Relaxed structures from a DFT study of SiH2Cl adsorbed on Ni/Si-terminated NiSi(111) precovered with 1.9 acac per nm²

They can include metastable forms and reference structures, such as a clean host or a free molecule. Learned potentials proposed many of the starting structures, and made any amorphous part.

A slab (C15ClH23Ni56O6Si65), relaxed in rev-vdW-DF2 with the first 68 atoms held:
166
Lattice="12.7812 0 0 -2.3901 12.0786 0 0 0 25" pbc="T T F"
Si 12.391 1.375 6
Si 5.402 4.395 6
Si 11.195 7.415 6
Si 4.207 10.434 6
Ni 7.761 0.351 6.214
Ni 0.773 3.371 6.214
Ni 6.566 6.391 6.214
Ni -0.422 9.41 6.214
Si 2.795 2.331 6.349
Si 8.588 5.351 6.349
Si 1.6 8.37 6.349
Si 7.393 11.39 6.349
Si 8.068 2.721 6.425
Si 1.08 5.741 6.425
Si 6.873 8.76 6.425
Si -0.115 11.78 6.425
Ni 10.09 1.681 6.56
Ni 3.102 4.701 6.56
Ni 8.895 7.721 6.56
Ni 1.907 10.74 6.56
Si 5.46 0.657 6.774
Si 11.253 3.677 6.774
Si 4.265 6.697 6.774
Si 10.058 9.716 6.774
Ni 4.741 2.824 7.511
Ni 10.534 5.844 7.511
Ni 3.546 8.863 7.511
Ni 9.339 11.883 7.511
Ni 1.213 1.257 7.78
Ni 7.007 4.277 7.78
Ni 0.018 7.296 7.78
Ni 5.811 10.316 7.78
Si 7.483 0.404 8.517
Si 0.494 3.424 8.517
Si 6.288 6.443 8.517
Si -0.701 9.463 8.517
Ni 8.646 2.4 8.731
Ni 1.658 5.42 8.731
Ni 7.451 8.439 8.731
Ni 0.463 11.459 8.731
Si 10.668 1.36 8.866
Si 3.16 1.75 8.942
Si 3.68 4.379 8.866
Si 8.953 4.77 8.942
Si 9.473 7.399 8.866
Si 1.965 7.789 8.942
Si 2.485 10.419 8.866
Si 7.758 10.809 8.942
Ni 5.182 0.71 9.077
Ni 10.975 3.73 9.077
Ni 3.987 6.749 9.077
Ni 9.78 9.769 9.077
Si 6.345 2.706 9.291
Si -0.643 5.725 9.291
Si 5.15 8.745 9.291
Si -1.838 11.765 9.291
Ni -0.167 1.853 10.028
Ni 5.627 4.873 10.028
Ni -1.362 7.892 10.028
Ni 4.432 10.912 10.028
Ni 9.087 0.286 10.296
Ni 2.099 3.305 10.296
Ni 7.892 6.325 10.296
Ni 0.903 9.345 10.296
Si 8.368 2.453 11.033
Si 1.38 5.472 11.033
Si 7.173 8.492 11.033
Si 0.185 11.512 11.033
Ni 8.331 10.508 11.249
Ni 3.735 1.445 11.254
Ni 9.522 4.477 11.272
Ni 2.55 7.496 11.256
Si 5.759 0.38 11.405
Si 11.052 0.764 11.449
Si 11.554 3.397 11.39
Si 4.057 3.793 11.408
Si 4.581 6.436 11.393
Si 9.837 6.843 11.381
Si 10.349 9.453 11.387
Si 2.853 9.838 11.434
Ni -0.923 5.737 11.537
Ni 6.075 2.711 11.553
Ni 4.874 8.772 11.567
Ni -2.099 11.789 11.554
Si 1.446 1.726 11.836
Si 7.217 4.753 11.825
Si 0.269 7.735 11.813
Si 6.053 10.786 11.829
Ni 0.733 3.887 12.567
Ni -0.525 9.94 12.588
Ni 7.654 0.921 12.68
Ni 6.442 6.984 12.695
Ni 9.952 2.337 12.803
Ni 2.97 5.368 12.764
Ni 8.766 8.396 12.804
Ni 1.734 11.378 12.799
Ni 10.333 6.406 13.533
Si 3.443 1.386 13.62
Ni 4.63 3.427 13.604
Si 9.174 4.373 13.632
Si 2.253 7.404 13.646
Si 8.073 10.444 13.635
Ni 11.671 0.402 13.659
Ni 3.348 9.471 13.658
Si 11.863 2.807 13.921
Si -0.534 5.306 13.892
Si 10.711 8.71 13.923
Si 4.835 5.762 13.958
Ni -0.065 7.57 14.013
Si -1.37 11.557 14.032
Si 3.641 11.79 13.957
Ni 1.111 1.749 14.12
Si 6.7 2.515 14.089
Ni 6.901 4.76 14.083
Si 5.438 8.554 14.117
Ni 5.725 10.792 14.07
Si 9.46 0.64 14.2
Si 2.455 3.725 14.187
Si 8.209 6.729 14.208
Si 1.113 9.657 14.211
O 6.746 1.837 15.645
C 6.261 0.483 15.741
O 5.502 7.867 15.672
O 0.48 10.16 15.694
H 0.94 1.705 15.794
C 5.04 6.504 15.758
C 10.903 9.35 15.771
C -0.892 10.583 15.75
O 9.333 0.793 15.893
O 8.11 6.86 15.908
O -0.396 7.526 16.062
Si 1.677 3.052 16.225
C 6.117 5.515 16.166
H 9.95 9.693 16.199
C 4.931 11.559 16.151
H 4.291 1.116 16.322
C 7.479 5.693 16.305
H 3.036 7.085 16.338
C 6.292 11.726 16.301
C -1.309 8.224 16.548
H 5.724 4.591 16.602
H 9.329 4.625 16.571
H 4.523 10.645 16.595
H 8.107 10.63 16.59
C 5.085 0.453 16.699
C 3.856 6.45 16.708
H 3.475 5.422 16.812
H 2.28 11.519 16.8
H 2.069 0.154 17.023
C -1.045 11.409 17.018
C 8.356 4.754 17.075
C 7.144 10.789 17.1
H -2.06 11.827 17.095
H 2.651 2.556 17.241
H 7.885 3.771 17.204
Cl 0.206 4.089 17.284
H 6.652 9.82 17.256
H 5.4 0.822 17.691
H 4.156 6.817 17.705
H 9.866 7.603 17.765
C 10.924 7.888 17.899
H -0.847 10.789 17.909
H 8.561 5.192 18.068
H 7.364 11.257 18.075
H -1.301 7.058 18.351
H 10.936 8.769 18.56

A slab (C15ClH23Ni56O6Si65), relaxed in rev-vdW-DF2 with the first 68 atoms held:
166
Lattice="12.7812 0 0 -2.3901 12.0786 0 0 0 25" pbc="T T F"
Si 12.391 1.375 6
Si 5.402 4.395 6
Si 11.195 7.415 6
Si 4.207 10.434 6
Ni 7.761 0.351 6.214
Ni 0.773 3.371 6.214
Ni 6.566 6.391 6.214
Ni -0.422 9.41 6.214
Si 2.795 2.331 6.349
Si 8.588 5.351 6.349
Si 1.6 8.37 6.349
Si 7.393 11.39 6.349
Si 8.068 2.721 6.425
Si 1.08 5.741 6.425
Si 6.873 8.76 6.425
Si -0.115 11.78 6.425
Ni 10.09 1.681 6.56
Ni 3.102 4.701 6.56
Ni 8.895 7.721 6.56
Ni 1.907 10.74 6.56
Si 5.46 0.657 6.774
Si 11.253 3.677 6.774
Si 4.265 6.697 6.774
Si 10.058 9.716 6.774
Ni 4.741 2.824 7.511
Ni 10.534 5.844 7.511
Ni 3.546 8.863 7.511
Ni 9.339 11.883 7.511
Ni 1.213 1.257 7.78
Ni 7.007 4.277 7.78
Ni 0.018 7.296 7.78
Ni 5.811 10.316 7.78
Si 7.483 0.404 8.517
Si 0.494 3.424 8.517
Si 6.288 6.443 8.517
Si -0.701 9.463 8.517
Ni 8.646 2.4 8.731
Ni 1.658 5.42 8.731
Ni 7.451 8.439 8.731
Ni 0.463 11.459 8.731
Si 10.668 1.36 8.866
Si 3.16 1.75 8.942
Si 3.68 4.379 8.866
Si 8.953 4.77 8.942
Si 9.473 7.399 8.866
Si 1.965 7.789 8.942
Si 2.485 10.419 8.866
Si 7.758 10.809 8.942
Ni 5.182 0.71 9.077
Ni 10.975 3.73 9.077
Ni 3.987 6.749 9.077
Ni 9.78 9.769 9.077
Si 6.345 2.706 9.291
Si -0.643 5.725 9.291
Si 5.15 8.745 9.291
Si -1.838 11.765 9.291
Ni -0.167 1.853 10.028
Ni 5.627 4.873 10.028
Ni -1.362 7.892 10.028
Ni 4.432 10.912 10.028
Ni 9.087 0.286 10.296
Ni 2.099 3.305 10.296
Ni 7.892 6.325 10.296
Ni 0.903 9.345 10.296
Si 8.368 2.453 11.033
Si 1.38 5.472 11.033
Si 7.173 8.492 11.033
Si 0.185 11.512 11.033
Ni 9.541 4.466 11.239
Ni 8.346 10.503 11.235
Ni 3.72 1.444 11.255
Ni 2.545 7.499 11.267
Si 5.729 0.377 11.397
Si 11.038 0.775 11.442
Si 11.577 3.402 11.396
Si 4.053 3.789 11.449
Si 4.559 6.412 11.422
Si 9.842 6.833 11.431
Si 10.362 9.44 11.424
Si 2.849 9.85 11.401
Ni 4.874 8.754 11.546
Ni 6.079 2.721 11.559
Ni -0.92 5.748 11.564
Ni -2.118 11.79 11.573
Si 7.257 4.731 11.727
Si 1.434 1.744 11.842
Si 0.255 7.753 11.783
Si 6.069 10.762 11.793
Ni 7.645 0.871 12.577
Ni 0.724 3.925 12.623
Ni 6.432 6.95 12.671
Ni -0.553 9.979 12.693
Ni 9.932 2.358 12.777
Ni 2.991 5.364 12.824
Ni 8.756 8.391 12.811
Ni 1.75 11.383 12.826
Si 3.45 1.367 13.631
Si 9.217 4.415 13.625
Ni 10.337 6.483 13.63
Si 2.188 7.393 13.64
Ni 3.353 9.431 13.559
Si 8.055 10.463 13.618
Ni 11.516 0.48 13.668
Ni 4.669 3.378 13.659
Si 11.832 2.856 13.932
Ni 6.922 4.687 13.889
Si 6.775 2.475 14.001
Si -0.503 5.411 13.957
Ni -0.122 7.659 13.96
Si 5.392 8.474 14.045
Ni 5.734 10.702 13.984
Si -1.564 11.596 14.035
Si 3.685 11.733 13.954
Ni 1.084 1.76 14.11
Si 4.896 5.667 14.076
Si 10.639 8.774 14.073
Si 9.292 0.667 14.206
Si 2.482 3.699 14.225
Si 8.139 6.686 14.202
Si 1.172 9.66 14.25
O 5.303 7.914 15.631
O -1.537 11.02 15.611
O 8.662 1.21 15.676
C 7.278 1.584 15.72
C 6.314 0.328 15.789
H 0.931 1.579 15.77
O 8.013 7.051 15.841
C 10.772 9.674 15.837
C 5.001 6.519 15.856
O 1.058 10.005 15.911
O 5.515 10.676 16.028
H 2.862 6.858 16.108
Si 1.752 2.873 16.231
H 8.729 10.355 16.157
H 5.369 0.647 16.254
C -0.974 8.886 16.582
C 4.594 11.331 16.555
C 6.095 5.875 16.664
C 7.407 6.193 16.721
C 3.708 6.411 16.651
C 0.354 9.135 16.71
C 9.503 9.768 16.676
H 7.742 3.365 16.818
H 3.463 5.355 16.846
C 7.103 2.481 16.93
H 9.091 8.775 16.89
H 6.057 2.811 17.017
H 2.758 2.276 17.159
H -1.377 8.112 17.242
H 9.209 5.178 17.302
Cl 0.384 3.945 17.395
H 5.752 5.145 17.4
H 2.194 8.36 17.497
H 3.826 6.925 17.619
H 9.739 10.286 17.621
C 8.358 5.707 17.767
C 1.171 8.569 17.828
H 7.399 1.956 17.855
H 3.116 10.839 17.997
C 4.199 11.037 17.966
H 0.72 7.653 18.233
H 8.78 6.573 18.303
H 4.757 10.174 18.35
H 7.871 5.048 18.496
H 1.232 9.307 18.646
H 4.38 11.918 18.602

A slab (C15ClH23Ni56O6Si65), relaxed in rev-vdW-DF2 with the first 68 atoms held:
166
Lattice="12.7812 0 0 -2.3901 12.0786 0 0 0 25" pbc="T T F"
Si 12.391 1.375 6
Si 5.402 4.395 6
Si 11.195 7.415 6
Si 4.207 10.434 6
Ni 7.761 0.351 6.214
Ni 0.773 3.371 6.214
Ni 6.566 6.391 6.214
Ni -0.422 9.41 6.214
Si 2.795 2.331 6.349
Si 8.588 5.351 6.349
Si 1.6 8.37 6.349
Si 7.393 11.39 6.349
Si 8.068 2.721 6.425
Si 1.08 5.741 6.425
Si 6.873 8.76 6.425
Si -0.115 11.78 6.425
Ni 10.09 1.681 6.56
Ni 3.102 4.701 6.56
Ni 8.895 7.721 6.56
Ni 1.907 10.74 6.56
Si 5.46 0.657 6.774
Si 11.253 3.677 6.774
Si 4.265 6.697 6.774
Si 10.058 9.716 6.774
Ni 4.741 2.824 7.511
Ni 10.534 5.844 7.511
Ni 3.546 8.863 7.511
Ni 9.339 11.883 7.511
Ni 1.213 1.257 7.78
Ni 7.007 4.277 7.78
Ni 0.018 7.296 7.78
Ni 5.811 10.316 7.78
Si 7.483 0.404 8.517
Si 0.494 3.424 8.517
Si 6.288 6.443 8.517
Si -0.701 9.463 8.517
Ni 8.646 2.4 8.731
Ni 1.658 5.42 8.731
Ni 7.451 8.439 8.731
Ni 0.463 11.459 8.731
Si 10.668 1.36 8.866
Si 3.16 1.75 8.942
Si 3.68 4.379 8.866
Si 8.953 4.77 8.942
Si 9.473 7.399 8.866
Si 1.965 7.789 8.942
Si 2.485 10.419 8.866
Si 7.758 10.809 8.942
Ni 5.182 0.71 9.077
Ni 10.975 3.73 9.077
Ni 3.987 6.749 9.077
Ni 9.78 9.769 9.077
Si 6.345 2.706 9.291
Si -0.643 5.725 9.291
Si 5.15 8.745 9.291
Si -1.838 11.765 9.291
Ni -0.167 1.853 10.028
Ni 5.627 4.873 10.028
Ni -1.362 7.892 10.028
Ni 4.432 10.912 10.028
Ni 9.087 0.286 10.296
Ni 2.099 3.305 10.296
Ni 7.892 6.325 10.296
Ni 0.903 9.345 10.296
Si 8.368 2.453 11.033
Si 1.38 5.472 11.033
Si 7.173 8.492 11.033
Si 0.185 11.512 11.033
Ni 3.734 1.437 11.25
Ni 2.565 7.487 11.209
Ni 9.518 4.485 11.269
Ni 8.332 10.496 11.264
Si 5.743 0.365 11.419
Si 11.036 0.779 11.402
Si 11.551 3.409 11.392
Si 4.056 3.788 11.409
Si 4.58 6.428 11.392
Si 9.832 6.854 11.399
Si 10.361 9.447 11.412
Si 2.851 9.836 11.446
Ni -2.122 11.788 11.534
Ni 6.071 2.707 11.55
Ni -0.908 5.758 11.575
Ni 4.868 8.768 11.565
Si 1.45 1.723 11.822
Si 7.21 4.756 11.822
Si 0.28 7.751 11.798
Si 6.049 10.78 11.833
Ni 0.724 3.869 12.571
Ni -0.516 9.97 12.569
Ni 7.628 0.92 12.688
Ni 6.442 6.985 12.696
Ni 9.921 2.343 12.766
Ni 2.953 5.344 12.779
Ni 8.839 8.421 12.877
Ni 1.729 11.346 12.852
Ni 11.585 0.408 13.571
Si 3.445 1.37 13.614
Ni 4.61 3.423 13.608
Si 9.139 4.365 13.624
Ni 10.313 6.403 13.572
Si 2.361 7.42 13.568
Ni 3.353 9.477 13.68
Si 8.021 10.431 13.66
Si 11.843 2.692 13.933
Si -0.774 5.055 13.923
Si 4.829 5.76 13.95
Si -1.506 11.541 13.935
Ni 0.026 7.22 13.953
Si 10.929 8.616 13.963
Si 3.631 11.786 13.98
Ni 1.107 1.701 14.101
Si 6.661 2.502 14.105
Ni 6.888 4.75 14.081
Si 5.434 8.547 14.131
Ni 5.702 10.782 14.07
Si 9.417 0.656 14.183
Si 2.435 3.678 14.205
Si 8.187 6.742 14.222
Si 1.065 9.521 14.18
O -1.664 10.912 15.5
O 6.687 1.842 15.671
O 5.5 7.844 15.683
C -1.413 9.515 15.682
C 6.25 0.472 15.764
H 1.002 1.502 15.766
C 5.048 6.478 15.755
O 9.3 0.874 15.868
O 8.101 6.835 15.92
C 0.15 9.432 15.944
O 0.356 7.085 15.98
Si 1.662 2.89 16.217
C 6.12 5.482 16.16
C 4.951 11.588 16.189
H 4.225 0.981 16.322
C 7.479 5.668 16.312
H 3.044 7.035 16.302
C 6.302 11.811 16.335
H 5.724 4.558 16.592
H 9.327 4.598 16.569
C 0.511 8.163 16.596
H 9.479 9.108 16.647
H 0.401 10.304 16.572
H 8.172 10.819 16.614
C 5.07 0.396 16.715
C 3.857 6.408 16.693
H 4.58 10.67 16.654
H 3.479 5.378 16.787
H 2.35 11.432 16.845
C 10.552 9.027 16.868
C 8.36 4.733 17.081
H 10.755 7.966 17.079
C 7.207 10.928 17.131
H 2.653 2.411 17.225
H 7.888 3.753 17.226
Cl 0.155 3.853 17.299
H 6.765 9.938 17.309
H 5.349 0.805 17.702
H 4.143 6.776 17.694
H 10.771 9.63 17.767
C 1.036 8.146 17.998
H 8.578 5.186 18.064
H 1.951 8.759 18.056
H 7.417 11.416 18.098
H 1.252 7.121 18.321
H 0.301 8.61 18.675
